Relaxed structures from a DFT study of the gas-phase ligand exchange SiHCl3 + Al(C2H5)3 → SiCl3CH2CH3 + AlH(C2H5)2

They can include metastable forms and fragments. Learned potentials proposed many of the starting structures.

The products' complex (1 Al, 6 C, 3 Cl, 16 H and 1 Si atoms, singlet), relaxed in ωB97X-D3(BJ):
27
pbc="F F F"
Cl -2.353 -2.415 2.099
Si -1.402 -1.369 0.641
H 2.192 1.833 1.059
Cl -2.66 0.034 -0.095
Cl 0.152 -0.388 1.6
Al 0.852 1.741 0.19
C -0.746 -2.481 -0.668
H -1.623 -2.956 -1.14
H -0.281 -1.844 -1.437
C 0.24 -3.532 -0.144
H -0.228 -4.18 0.613
H 1.121 -3.059 0.317
H 0.598 -4.174 -0.963
C -0.612 2.976 0.619
H -1.46 2.835 -0.073
H -0.217 3.986 0.389
C -1.102 2.951 2.075
H -0.266 3.06 2.787
H -1.823 3.758 2.296
H -1.603 1.999 2.316
C 0.955 0.845 -1.559
H -0.029 0.413 -1.817
H 1.109 1.634 -2.321
C 2.067 -0.207 -1.68
H 2.09 -0.703 -2.666
H 3.06 0.245 -1.52
H 1.968 -1 -0.919

The reactants' complex (1 Al, 6 C, 3 Cl, 16 H and 1 Si atoms, singlet), relaxed in ωB97X-D3(BJ):
27
pbc="F F F"
Cl -1.463 -3.389 3.019
Si -1.227 -1.503 2.331
H -2.116 -1.255 1.197
Cl -1.547 -0.183 3.823
Cl 0.723 -1.313 1.707
Al 0.265 0.248 -0.451
C -0.786 -1.043 -1.51
H -0.255 -1.218 -2.464
H -0.789 -2.034 -1.016
C -2.228 -0.596 -1.796
H -2.795 -1.328 -2.397
H -2.254 0.36 -2.347
H -2.8 -0.429 -0.867
C -0.697 1.647 0.547
H -1.601 1.246 1.042
H -1.102 2.347 -0.21
C 0.163 2.422 1.556
H -0.395 3.22 2.075
H 0.574 1.758 2.336
H 1.028 2.897 1.064
C 2.191 0.446 -0.779
H 2.326 1.25 -1.529
H 2.686 0.829 0.132
C 2.889 -0.833 -1.268
H 3.966 -0.688 -1.462
H 2.805 -1.651 -0.532
H 2.439 -1.207 -2.202
